Relaxed structures from a DFT study of an adlayer of acac on Mo(321)

They can include metastable forms and reference structures, such as a clean host or a free molecule. Learned potentials proposed many of the starting structures, and made any amorphous part.

A slab (C5H7Mo99O2), relaxed in rev-vdW-DF2 with the first 45 atoms held:
113
Lattice="13.6343 0 0 -5.9991 12.2436 0 0 0 30" pbc="T T F"
Mo 0 0 6
Mo 2.363 1.36 6
Mo 4.727 2.721 6
Mo 7.09 4.081 6
Mo 9.453 5.442 6
Mo -1.818 6.802 6
Mo 0.545 8.162 6
Mo 2.909 9.523 6
Mo 5.272 10.883 6
Mo 9.271 0.291 6.841
Mo 11.635 1.652 6.841
Mo 0.364 3.012 6.841
Mo 2.727 4.373 6.841
Mo 5.09 5.733 6.841
Mo 7.453 7.093 6.841
Mo -3.818 8.454 6.841
Mo -1.454 9.814 6.841
Mo 0.909 11.175 6.841
Mo 4.908 0.583 7.683
Mo 7.272 1.943 7.683
Mo 9.635 3.304 7.683
Mo -1.636 4.664 7.683
Mo 0.727 6.025 7.683
Mo 3.09 7.385 7.683
Mo 5.454 8.745 7.683
Mo 7.817 10.106 7.683
Mo -3.454 11.466 7.683
Mo 0.545 0.875 8.525
Mo 2.909 2.235 8.525
Mo 5.272 3.595 8.525
Mo 7.635 4.956 8.525
Mo 9.998 6.316 8.525
Mo -1.272 7.677 8.525
Mo 1.091 9.037 8.525
Mo 3.454 10.397 8.525
Mo 5.817 11.758 8.525
Mo 9.817 1.166 9.366
Mo 12.18 2.526 9.366
Mo 0.909 3.887 9.366
Mo 3.272 5.247 9.366
Mo 5.636 6.608 9.366
Mo 7.999 7.968 9.366
Mo -3.272 9.328 9.366
Mo -0.909 10.689 9.366
Mo 1.454 12.049 9.366
Mo 3.095 0.115 10.216
Mo 5.458 1.479 10.213
Mo 7.832 2.829 10.212
Mo 10.194 4.196 10.216
Mo -1.081 5.554 10.223
Mo 1.281 6.916 10.22
Mo 3.644 8.275 10.218
Mo 6.008 9.63 10.221
Mo -5.267 11.001 10.215
Mo 12.378 0.399 11.033
Mo 4.029 11.292 11.047
Mo 1.108 1.781 11.078
Mo 3.479 3.138 11.068
Mo 5.847 4.5 11.069
Mo 8.219 5.86 11.071
Mo -3.056 7.223 11.069
Mo -0.697 8.585 11.073
Mo 1.668 9.937 11.076
Mo 8.009 0.683 11.87
Mo 10.372 2.052 11.924
Mo -0.894 3.422 11.934
Mo 1.478 4.798 11.908
Mo 3.842 6.158 11.911
Mo 6.205 7.508 11.903
Mo 8.573 8.872 11.907
Mo -2.704 10.234 11.906
Mo -0.349 11.601 11.902
Mo 3.643 0.987 12.772
Mo 6.034 2.342 12.77
Mo 8.366 3.683 12.768
Mo 10.749 5.076 12.787
Mo -0.521 6.421 12.791
Mo 1.828 7.788 12.78
Mo 4.192 9.181 12.769
Mo 6.553 10.501 12.752
Mo -4.733 11.875 12.779
Mo 1.648 2.618 13.486
Mo 3.975 3.96 13.483
Mo 6.329 5.315 13.485
Mo 8.692 6.677 13.488
Mo -2.564 8.04 13.483
Mo -0.222 9.405 13.483
Mo 2.131 10.795 13.461
Mo 12.915 1.214 13.555
Mo 4.533 12.209 13.572
Mo 6.2 0.191 14.22
Mo 2.015 5.615 14.226
Mo 4.391 6.987 14.217
Mo 6.735 8.325 14.216
Mo -4.537 9.678 14.222
Mo -2.208 11.033 14.22
Mo 8.516 1.53 14.341
Mo 10.825 3.033 14.269
Mo -0.321 4.186 14.285
C 11.802 0.616 15.617
C 10.326 0.706 15.815
C 12.801 1.689 15.768
O -1.292 3.021 15.786
O 9.778 2.015 15.896
H 6.197 11.899 15.968
H 1.129 2.173 16.546
H 0.737 0.436 16.563
C 0.322 1.442 16.712
H 4.091 10.991 16.698
H 2.667 12.042 16.871
C 3.767 12.026 16.88
H -0.023 1.539 17.759
H 10.113 0.099 17.88

A slab (C5H7Mo99O2), relaxed in rev-vdW-DF2 with the first 45 atoms held:
113
Lattice="13.6343 0 0 -5.9991 12.2436 0 0 0 30" pbc="T T F"
Mo 0 0 6
Mo 2.363 1.36 6
Mo 4.727 2.721 6
Mo 7.09 4.081 6
Mo 9.453 5.442 6
Mo -1.818 6.802 6
Mo 0.545 8.162 6
Mo 2.909 9.523 6
Mo 5.272 10.883 6
Mo 9.271 0.291 6.841
Mo 11.635 1.652 6.841
Mo 0.364 3.012 6.841
Mo 2.727 4.373 6.841
Mo 5.09 5.733 6.841
Mo 7.453 7.093 6.841
Mo -3.818 8.454 6.841
Mo -1.454 9.814 6.841
Mo 0.909 11.175 6.841
Mo 4.908 0.583 7.683
Mo 7.272 1.943 7.683
Mo 9.635 3.304 7.683
Mo -1.636 4.664 7.683
Mo 0.727 6.025 7.683
Mo 3.09 7.385 7.683
Mo 5.454 8.745 7.683
Mo 7.817 10.106 7.683
Mo -3.454 11.466 7.683
Mo 0.545 0.875 8.525
Mo 2.909 2.235 8.525
Mo 5.272 3.595 8.525
Mo 7.635 4.956 8.525
Mo 9.998 6.316 8.525
Mo -1.272 7.677 8.525
Mo 1.091 9.037 8.525
Mo 3.454 10.397 8.525
Mo 5.817 11.758 8.525
Mo 9.817 1.166 9.366
Mo 12.18 2.526 9.366
Mo 0.909 3.887 9.366
Mo 3.272 5.247 9.366
Mo 5.636 6.608 9.366
Mo 7.999 7.968 9.366
Mo -3.272 9.328 9.366
Mo -0.909 10.689 9.366
Mo 1.454 12.049 9.366
Mo 3.091 0.115 10.213
Mo 5.456 1.474 10.212
Mo 7.827 2.83 10.221
Mo 10.191 4.192 10.218
Mo -1.082 5.553 10.215
Mo 1.281 6.917 10.218
Mo 3.645 8.281 10.222
Mo 6.008 9.639 10.221
Mo -5.265 10.997 10.22
Mo 12.391 0.421 11.074
Mo 1.121 1.776 11.07
Mo 3.484 3.136 11.069
Mo 5.85 4.499 11.069
Mo 8.215 5.861 11.071
Mo -3.059 7.218 11.072
Mo -0.696 8.573 11.072
Mo 1.664 9.938 11.073
Mo 4.026 11.307 11.077
Mo 7.981 0.683 11.885
Mo 10.368 2.059 11.926
Mo -0.886 3.429 11.904
Mo 1.475 4.79 11.907
Mo 3.84 6.15 11.906
Mo 6.205 7.512 11.909
Mo 8.569 8.869 11.912
Mo -2.709 10.231 11.909
Mo -0.373 11.569 11.857
Mo 3.664 0.973 12.775
Mo 6.016 2.317 12.761
Mo 8.364 3.667 12.766
Mo 10.745 5.044 12.793
Mo -0.532 6.424 12.779
Mo 1.831 7.791 12.774
Mo 4.192 9.147 12.774
Mo 6.554 10.506 12.772
Mo -4.719 11.858 12.777
Mo 12.876 1.253 13.486
Mo 1.61 2.596 13.482
Mo 3.975 3.953 13.475
Mo 6.332 5.304 13.481
Mo 8.697 6.666 13.485
Mo -2.576 8.032 13.482
Mo -0.209 9.434 13.471
Mo 2.138 10.812 13.463
Mo 4.499 12.15 13.47
Mo -0.354 4.236 14.243
Mo 2.014 5.599 14.225
Mo 4.374 6.956 14.222
Mo 6.735 8.32 14.226
Mo -4.548 9.672 14.226
Mo -2.151 11.064 14.229
Mo 6.153 0.204 14.312
Mo 10.956 2.93 14.286
Mo 8.527 1.538 14.365
O 7.159 1.233 15.925
O 9.563 2.622 15.874
H 10.103 5.026 16.906
C 6.95 1.903 17.04
H 4.83 2.015 16.98
C 9.131 3.142 17.004
C 7.894 2.797 17.555
C 10.022 4.173 17.605
C 5.622 1.671 17.672
H 11.042 3.772 17.73
H 5.457 0.592 17.829
H 7.624 3.298 18.484
H 5.52 2.2 18.626
H 9.647 4.53 18.571

A slab (C5H7Mo99O2), relaxed in rev-vdW-DF2 with the first 45 atoms held:
113
Lattice="13.6343 0 0 -5.9991 12.2436 0 0 0 30" pbc="T T F"
Mo 0 0 6
Mo 2.363 1.36 6
Mo 4.727 2.721 6
Mo 7.09 4.081 6
Mo 9.453 5.442 6
Mo -1.818 6.802 6
Mo 0.545 8.162 6
Mo 2.909 9.523 6
Mo 5.272 10.883 6
Mo 9.271 0.291 6.841
Mo 11.635 1.652 6.841
Mo 0.364 3.012 6.841
Mo 2.727 4.373 6.841
Mo 5.09 5.733 6.841
Mo 7.453 7.093 6.841
Mo -3.818 8.454 6.841
Mo -1.454 9.814 6.841
Mo 0.909 11.175 6.841
Mo 4.908 0.583 7.683
Mo 7.272 1.943 7.683
Mo 9.635 3.304 7.683
Mo -1.636 4.664 7.683
Mo 0.727 6.025 7.683
Mo 3.09 7.385 7.683
Mo 5.454 8.745 7.683
Mo 7.817 10.106 7.683
Mo -3.454 11.466 7.683
Mo 0.545 0.875 8.525
Mo 2.909 2.235 8.525
Mo 5.272 3.595 8.525
Mo 7.635 4.956 8.525
Mo 9.998 6.316 8.525
Mo -1.272 7.677 8.525
Mo 1.091 9.037 8.525
Mo 3.454 10.397 8.525
Mo 5.817 11.758 8.525
Mo 9.817 1.166 9.366
Mo 12.18 2.526 9.366
Mo 0.909 3.887 9.366
Mo 3.272 5.247 9.366
Mo 5.636 6.608 9.366
Mo 7.999 7.968 9.366
Mo -3.272 9.328 9.366
Mo -0.909 10.689 9.366
Mo 1.454 12.049 9.366
Mo 3.112 0.109 10.224
Mo 5.467 1.469 10.215
Mo 7.827 2.833 10.21
Mo 10.188 4.197 10.212
Mo -1.082 5.55 10.218
Mo 1.285 6.913 10.21
Mo 3.64 8.286 10.221
Mo 6.001 9.642 10.22
Mo -5.26 10.999 10.217
Mo -0.704 8.559 11.037
Mo 12.391 0.414 11.069
Mo 1.127 1.771 11.07
Mo 3.489 3.138 11.067
Mo 5.85 4.508 11.066
Mo 8.206 5.871 11.068
Mo -3.064 7.22 11.069
Mo 1.647 9.94 11.075
Mo 4.002 11.307 11.098
Mo 8.004 0.712 11.934
Mo 10.39 2.079 11.896
Mo -0.878 3.419 11.903
Mo 1.486 4.778 11.898
Mo 3.846 6.159 11.901
Mo 6.199 7.526 11.911
Mo 8.561 8.886 11.912
Mo -2.691 10.222 11.908
Mo -0.331 11.572 11.932
Mo -0.542 6.402 12.744
Mo 3.681 0.959 12.79
Mo 6.021 2.39 12.769
Mo 8.386 3.72 12.769
Mo 10.738 5.067 12.767
Mo 1.828 7.767 12.755
Mo 4.155 9.171 12.791
Mo 6.543 10.513 12.777
Mo -4.692 11.862 12.78
Mo -2.615 8.046 13.449
Mo 12.889 1.24 13.481
Mo 1.613 2.58 13.485
Mo 3.963 3.962 13.491
Mo 6.336 5.336 13.486
Mo 8.675 6.687 13.479
Mo -0.172 9.294 13.502
Mo 4.528 12.166 13.476
Mo 2.146 10.753 13.668
Mo 10.92 2.913 14.222
Mo -0.342 4.249 14.214
Mo 2.018 5.585 14.215
Mo 4.366 6.966 14.221
Mo 6.7 8.337 14.224
Mo -4.531 9.716 14.235
Mo 6.161 0.366 14.291
Mo 8.591 1.576 14.262
Mo -2.176 11.04 14.281
H -0.533 8.216 15.244
C 0.488 10.219 15.556
O -0.564 11.175 15.704
O 7.565 0.741 15.926
C 0.046 8.844 16.009
C 1.833 10.592 16.004
C 2.324 11.887 16.201
H 0.898 8.215 16.298
H 2.456 9.781 16.388
H 10.049 0.809 16.794
H -0.676 8.947 16.835
H 4.245 11.286 16.977
C 3.534 12.119 17.062
H 3.209 12.201 18.114

A slab (C5H7Mo99O2), relaxed in rev-vdW-DF2 with the first 45 atoms held:
113
Lattice="13.6343 0 0 -5.9991 12.2436 0 0 0 30" pbc="T T F"
Mo 0 0 6
Mo 2.363 1.36 6
Mo 4.727 2.721 6
Mo 7.09 4.081 6
Mo 9.453 5.442 6
Mo -1.818 6.802 6
Mo 0.545 8.162 6
Mo 2.909 9.523 6
Mo 5.272 10.883 6
Mo 9.271 0.291 6.841
Mo 11.635 1.652 6.841
Mo 0.364 3.012 6.841
Mo 2.727 4.373 6.841
Mo 5.09 5.733 6.841
Mo 7.453 7.093 6.841
Mo -3.818 8.454 6.841
Mo -1.454 9.814 6.841
Mo 0.909 11.175 6.841
Mo 4.908 0.583 7.683
Mo 7.272 1.943 7.683
Mo 9.635 3.304 7.683
Mo -1.636 4.664 7.683
Mo 0.727 6.025 7.683
Mo 3.09 7.385 7.683
Mo 5.454 8.745 7.683
Mo 7.817 10.106 7.683
Mo -3.454 11.466 7.683
Mo 0.545 0.875 8.525
Mo 2.909 2.235 8.525
Mo 5.272 3.595 8.525
Mo 7.635 4.956 8.525
Mo 9.998 6.316 8.525
Mo -1.272 7.677 8.525
Mo 1.091 9.037 8.525
Mo 3.454 10.397 8.525
Mo 5.817 11.758 8.525
Mo 9.817 1.166 9.366
Mo 12.18 2.526 9.366
Mo 0.909 3.887 9.366
Mo 3.272 5.247 9.366
Mo 5.636 6.608 9.366
Mo 7.999 7.968 9.366
Mo -3.272 9.328 9.366
Mo -0.909 10.689 9.366
Mo 1.454 12.049 9.366
Mo 3.1 0.119 10.222
Mo 5.462 1.477 10.221
Mo 7.824 2.834 10.22
Mo 10.181 4.196 10.213
Mo -1.088 5.555 10.212
Mo 1.283 6.912 10.221
Mo 3.647 8.273 10.218
Mo 6.007 9.635 10.215
Mo -5.263 10.998 10.218
Mo 12.392 0.411 11.072
Mo 1.119 1.775 11.073
Mo 3.481 3.145 11.077
Mo 5.846 4.503 11.074
Mo 8.21 5.857 11.07
Mo -3.061 7.218 11.068
Mo -0.694 8.581 11.069
Mo 1.671 9.942 11.071
Mo 4.031 11.3 11.072
Mo 8.024 0.706 11.912
Mo 10.379 2.068 11.909
Mo -0.919 3.406 11.857
Mo 1.436 4.764 11.885
Mo 3.823 6.141 11.926
Mo 6.204 7.51 11.904
Mo 8.565 8.871 11.907
Mo -2.705 10.231 11.906
Mo -0.34 11.593 11.909
Mo 3.647 0.985 12.775
Mo 6.008 2.344 12.772
Mo 8.37 3.696 12.777
Mo 10.754 5.054 12.775
Mo -0.529 6.399 12.76
Mo 1.819 7.748 12.766
Mo 4.2 9.125 12.793
Mo 6.558 10.505 12.779
Mo -4.713 11.872 12.774
Mo 12.88 1.272 13.471
Mo 1.592 2.649 13.463
Mo 3.953 3.988 13.47
Mo 6.331 5.334 13.486
Mo 8.699 6.677 13.482
Mo -2.569 8.034 13.475
Mo -0.213 9.386 13.481
Mo 2.152 10.748 13.485
Mo 4.514 12.114 13.482
Mo 6.189 0.158 14.226
Mo 8.541 1.51 14.226
Mo 10.938 2.901 14.229
Mo 6.736 8.318 14.243
Mo -4.531 9.68 14.225
Mo -2.171 11.037 14.223
Mo -0.392 4.285 14.312
Mo 4.411 7.012 14.286
Mo 1.982 5.62 14.365
O 0.614 5.313 15.925
O 3.017 6.704 15.873
H 3.558 9.106 16.914
C 0.408 5.978 17.044
H -1.713 6.088 16.993
C 2.586 7.221 17.006
C 1.351 6.872 17.558
C 3.478 8.25 17.61
C -0.918 5.74 17.679
H 4.497 7.848 17.733
H -1.081 4.66 17.83
H 1.083 7.369 18.49
H -1.015 6.262 18.638
H 3.103 8.603 18.577

A slab (C10H14Mo99O4), relaxed in rev-vdW-DF2 with the first 45 atoms held:
127
Lattice="13.6343 0 0 -5.9991 12.2436 0 0 0 30" pbc="T T F"
Mo 0 0 6
Mo 2.363 1.36 6
Mo 4.727 2.721 6
Mo 7.09 4.081 6
Mo 9.453 5.442 6
Mo -1.818 6.802 6
Mo 0.545 8.162 6
Mo 2.909 9.523 6
Mo 5.272 10.883 6
Mo 9.271 0.291 6.841
Mo 11.635 1.652 6.841
Mo 0.364 3.012 6.841
Mo 2.727 4.373 6.841
Mo 5.09 5.733 6.841
Mo 7.453 7.093 6.841
Mo -3.818 8.454 6.841
Mo -1.454 9.814 6.841
Mo 0.909 11.175 6.841
Mo 4.908 0.583 7.683
Mo 7.272 1.943 7.683
Mo 9.635 3.304 7.683
Mo -1.636 4.664 7.683
Mo 0.727 6.025 7.683
Mo 3.09 7.385 7.683
Mo 5.454 8.745 7.683
Mo 7.817 10.106 7.683
Mo -3.454 11.466 7.683
Mo 0.545 0.875 8.525
Mo 2.909 2.235 8.525
Mo 5.272 3.595 8.525
Mo 7.635 4.956 8.525
Mo 9.998 6.316 8.525
Mo -1.272 7.677 8.525
Mo 1.091 9.037 8.525
Mo 3.454 10.397 8.525
Mo 5.817 11.758 8.525
Mo 9.817 1.166 9.366
Mo 12.18 2.526 9.366
Mo 0.909 3.887 9.366
Mo 3.272 5.247 9.366
Mo 5.636 6.608 9.366
Mo 7.999 7.968 9.366
Mo -3.272 9.328 9.366
Mo -0.909 10.689 9.366
Mo 1.454 12.049 9.366
Mo 3.092 0.114 10.222
Mo 5.453 1.479 10.214
Mo 7.827 2.83 10.214
Mo 10.19 4.189 10.22
Mo -1.091 5.559 10.221
Mo 1.272 6.917 10.218
Mo 3.635 8.281 10.214
Mo 6.008 9.627 10.217
Mo -5.266 10.999 10.211
Mo 12.383 0.403 11.03
Mo 8.215 5.853 11.046
Mo -3.074 7.205 11.03
Mo 4.024 11.295 11.044
Mo 1.111 1.786 11.072
Mo 3.477 3.143 11.068
Mo 5.845 4.496 11.07
Mo -0.713 8.586 11.08
Mo 1.659 9.937 11.071
Mo 8.008 0.69 11.866
Mo 10.367 2.05 11.915
Mo -0.891 3.424 11.933
Mo 1.475 4.801 11.902
Mo 3.829 6.167 11.901
Mo 6.185 7.481 11.86
Mo 8.555 8.854 11.919
Mo -2.715 10.226 11.926
Mo -0.352 11.609 11.897
Mo 6.543 10.482 12.738
Mo 3.66 0.982 12.786
Mo 6.035 2.346 12.774
Mo 8.363 3.721 12.765
Mo 10.749 5.07 12.759
Mo -0.541 6.428 12.798
Mo 1.822 7.788 12.774
Mo 4.21 9.178 12.765
Mo -4.719 11.885 12.791
Mo 1.653 2.613 13.488
Mo 3.96 3.963 13.481
Mo 6.304 5.349 13.461
Mo -0.187 9.424 13.483
Mo 2.128 10.794 13.462
Mo 12.909 1.213 13.554
Mo 8.704 6.765 13.576
Mo -2.547 8.021 13.56
Mo 4.528 12.211 13.572
Mo 6.208 0.196 14.218
Mo 1.987 5.604 14.219
Mo 4.407 7.018 14.216
Mo 8.537 1.55 14.331
Mo 10.823 3.027 14.256
Mo -0.306 4.188 14.281
Mo 6.695 8.323 14.329
Mo -4.627 9.84 14.265
Mo -2.163 10.981 14.277
C 11.798 0.617 15.614
C 9.96 7.437 15.618
C 10.322 0.715 15.82
C 12.801 1.689 15.765
O -1.293 3.024 15.772
C 8.481 7.538 15.815
C -2.67 8.507 15.774
O -3.127 9.84 15.802
O 9.784 2.028 15.903
O 7.939 8.855 15.891
H 10.343 6.478 15.983
H 6.19 11.901 15.972
H 1.127 2.17 16.547
H 0.723 0.436 16.59
H -1.108 7.242 16.569
H -0.707 8.977 16.556
C 0.314 1.448 16.719
H 8.233 5.589 16.718
C -1.518 8.251 16.72
H 4.081 11.004 16.708
C 7.921 6.628 16.892
H 6.821 6.655 16.893
C 3.765 12.041 16.89
H 2.664 12.064 16.889
H -0.037 1.562 17.762
H -1.864 8.346 17.766
H 10.121 0.112 17.888
H 8.281 6.949 17.887

A slab (C10H14Mo99O4), relaxed in rev-vdW-DF2 with the first 45 atoms held:
127
Lattice="13.6343 0 0 -5.9991 12.2436 0 0 0 30" pbc="T T F"
Mo 0 0 6
Mo 2.363 1.36 6
Mo 4.727 2.721 6
Mo 7.09 4.081 6
Mo 9.453 5.442 6
Mo -1.818 6.802 6
Mo 0.545 8.162 6
Mo 2.909 9.523 6
Mo 5.272 10.883 6
Mo 9.271 0.291 6.841
Mo 11.635 1.652 6.841
Mo 0.364 3.012 6.841
Mo 2.727 4.373 6.841
Mo 5.09 5.733 6.841
Mo 7.453 7.093 6.841
Mo -3.818 8.454 6.841
Mo -1.454 9.814 6.841
Mo 0.909 11.175 6.841
Mo 4.908 0.583 7.683
Mo 7.272 1.943 7.683
Mo 9.635 3.304 7.683
Mo -1.636 4.664 7.683
Mo 0.727 6.025 7.683
Mo 3.09 7.385 7.683
Mo 5.454 8.745 7.683
Mo 7.817 10.106 7.683
Mo -3.454 11.466 7.683
Mo 0.545 0.875 8.525
Mo 2.909 2.235 8.525
Mo 5.272 3.595 8.525
Mo 7.635 4.956 8.525
Mo 9.998 6.316 8.525
Mo -1.272 7.677 8.525
Mo 1.091 9.037 8.525
Mo 3.454 10.397 8.525
Mo 5.817 11.758 8.525
Mo 9.817 1.166 9.366
Mo 12.18 2.526 9.366
Mo 0.909 3.887 9.366
Mo 3.272 5.247 9.366
Mo 5.636 6.608 9.366
Mo 7.999 7.968 9.366
Mo -3.272 9.328 9.366
Mo -0.909 10.689 9.366
Mo 1.454 12.049 9.366
Mo 3.092 0.114 10.222
Mo 5.453 1.479 10.213
Mo 7.827 2.83 10.214
Mo 10.19 4.189 10.22
Mo -1.091 5.559 10.221
Mo 1.272 6.917 10.218
Mo 3.635 8.281 10.214
Mo 6.008 9.627 10.217
Mo -5.266 10.999 10.211
Mo 12.383 0.403 11.03
Mo 8.215 5.853 11.046
Mo -3.074 7.205 11.03
Mo 4.024 11.295 11.044
Mo 1.111 1.786 11.072
Mo 3.477 3.143 11.068
Mo 5.844 4.496 11.07
Mo -0.713 8.586 11.08
Mo 1.659 9.937 11.071
Mo 8.008 0.69 11.866
Mo 10.366 2.05 11.916
Mo -0.891 3.424 11.933
Mo 1.474 4.801 11.902
Mo 3.829 6.167 11.901
Mo 6.185 7.481 11.861
Mo 8.556 8.854 11.92
Mo -2.715 10.226 11.926
Mo -0.352 11.609 11.897
Mo 6.543 10.482 12.738
Mo 3.659 0.982 12.786
Mo 6.035 2.346 12.774
Mo 8.363 3.721 12.765
Mo 10.749 5.07 12.759
Mo -0.541 6.428 12.799
Mo 1.822 7.788 12.774
Mo 4.21 9.178 12.765
Mo -4.719 11.886 12.791
Mo 1.653 2.614 13.488
Mo 3.96 3.963 13.482
Mo 6.304 5.349 13.461
Mo -0.186 9.424 13.483
Mo 2.128 10.793 13.462
Mo 12.909 1.213 13.554
Mo 8.705 6.764 13.577
Mo -2.547 8.022 13.559
Mo 4.528 12.21 13.572
Mo 6.209 0.197 14.218
Mo 1.987 5.604 14.219
Mo 4.407 7.018 14.216
Mo 8.536 1.549 14.331
Mo 10.822 3.028 14.256
Mo -0.307 4.189 14.281
Mo 6.697 8.321 14.33
Mo -4.626 9.84 14.265
Mo -2.163 10.981 14.277
C 11.797 0.617 15.614
C 9.96 7.438 15.618
C 10.321 0.715 15.82
C 12.8 1.69 15.765
O -1.294 3.024 15.773
C 8.482 7.539 15.816
C -2.669 8.507 15.773
O -3.126 9.841 15.802
O 9.782 2.028 15.902
O 7.94 8.856 15.891
H 10.344 6.478 15.982
H 6.189 11.902 15.972
H 1.127 2.166 16.549
H 0.714 0.434 16.598
H -1.11 7.242 16.572
H -0.705 8.976 16.553
C 0.31 1.448 16.722
H 8.24 5.592 16.725
C -1.518 8.252 16.72
H 4.082 11.003 16.707
C 7.924 6.631 16.896
H 6.824 6.654 16.896
C 3.767 12.04 16.891
H 2.666 12.064 16.892
H -0.043 1.568 17.763
H -1.863 8.351 17.766
H 10.124 0.111 17.888
H 8.281 6.957 17.89

A slab (C10H14Mo99O4), relaxed in rev-vdW-DF2 with the first 45 atoms held:
127
Lattice="13.6343 0 0 -5.9991 12.2436 0 0 0 30" pbc="T T F"
Mo 0 0 6
Mo 2.363 1.36 6
Mo 4.727 2.721 6
Mo 7.09 4.081 6
Mo 9.453 5.442 6
Mo -1.818 6.802 6
Mo 0.545 8.162 6
Mo 2.909 9.523 6
Mo 5.272 10.883 6
Mo 9.271 0.291 6.841
Mo 11.635 1.652 6.841
Mo 0.364 3.012 6.841
Mo 2.727 4.373 6.841
Mo 5.09 5.733 6.841
Mo 7.453 7.093 6.841
Mo -3.818 8.454 6.841
Mo -1.454 9.814 6.841
Mo 0.909 11.175 6.841
Mo 4.908 0.583 7.683
Mo 7.272 1.943 7.683
Mo 9.635 3.304 7.683
Mo -1.636 4.664 7.683
Mo 0.727 6.025 7.683
Mo 3.09 7.385 7.683
Mo 5.454 8.745 7.683
Mo 7.817 10.106 7.683
Mo -3.454 11.466 7.683
Mo 0.545 0.875 8.525
Mo 2.909 2.235 8.525
Mo 5.272 3.595 8.525
Mo 7.635 4.956 8.525
Mo 9.998 6.316 8.525
Mo -1.272 7.677 8.525
Mo 1.091 9.037 8.525
Mo 3.454 10.397 8.525
Mo 5.817 11.758 8.525
Mo 9.817 1.166 9.366
Mo 12.18 2.526 9.366
Mo 0.909 3.887 9.366
Mo 3.272 5.247 9.366
Mo 5.636 6.608 9.366
Mo 7.999 7.968 9.366
Mo -3.272 9.328 9.366
Mo -0.909 10.689 9.366
Mo 1.454 12.049 9.366
Mo 3.093 0.117 10.215
Mo 5.454 1.474 10.221
Mo 7.824 2.829 10.222
Mo 10.187 4.192 10.223
Mo -1.085 5.546 10.219
Mo 1.272 6.922 10.217
Mo 3.636 8.283 10.219
Mo 6 9.644 10.216
Mo -5.262 10.992 10.216
Mo -3.061 7.207 11.045
Mo -0.715 8.554 11.032
Mo 12.39 0.424 11.067
Mo 1.129 1.778 11.066
Mo 3.486 3.141 11.065
Mo 5.848 4.505 11.071
Mo 8.214 5.857 11.074
Mo 1.644 9.942 11.084
Mo 4.018 11.307 11.072
Mo 7.979 0.694 11.881
Mo 10.367 2.066 11.923
Mo -0.884 3.429 11.898
Mo 1.48 4.792 11.902
Mo 3.837 6.155 11.902
Mo 6.192 7.523 11.9
Mo 8.553 8.84 11.869
Mo -2.721 10.211 11.921
Mo -0.383 11.566 11.889
Mo 3.674 0.982 12.795
Mo 6.03 2.318 12.775
Mo 8.364 3.671 12.773
Mo 10.746 5.074 12.785
Mo -0.534 6.416 12.756
Mo 1.812 7.801 12.78
Mo 4.188 9.151 12.771
Mo 6.575 10.504 12.765
Mo -4.716 11.835 12.77
Mo 12.872 1.245 13.483
Mo 1.607 2.594 13.484
Mo 3.982 3.954 13.475
Mo 6.317 5.315 13.478
Mo 8.671 6.701 13.457
Mo -0.191 9.406 13.549
Mo 2.171 10.832 13.465
Mo 4.503 12.149 13.463
Mo -2.559 8.12 13.565
Mo -0.342 4.239 14.234
Mo 2.016 5.591 14.22
Mo 4.345 6.949 14.215
Mo 6.746 8.353 14.22
Mo 10.981 2.925 14.274
Mo -4.584 9.688 14.329
Mo -2.238 11.2 14.293
Mo 6.207 0.118 14.358
Mo 8.534 1.573 14.373
C -1.288 8.761 15.616
C -2.763 8.84 15.802
C -0.303 9.848 15.763
O 7.218 1.239 15.939
O 9.659 2.528 15.9
O -3.323 10.147 15.889
O -0.799 11.169 15.858
H -0.886 7.799 15.952
H 1.308 8.604 16.496
H 1.67 10.345 16.512
H -2.97 6.883 16.678
C 0.876 9.598 16.678
H 9.212 7.9 16.834
C -3.321 7.909 16.86
C 9.356 2.851 17.14
C 7.124 1.713 17.161
H 5.011 1.877 17.284
H 10.55 4.606 17.271
C 8.152 2.469 17.735
H 0.554 9.662 17.736
C 10.378 3.678 17.843
H 5.644 0.344 17.881
C 5.84 1.427 17.861
H 11.342 3.143 17.869
H -2.994 8.23 17.866
H 7.988 2.81 18.757
H 5.833 1.831 18.879
H 10.072 3.929 18.865
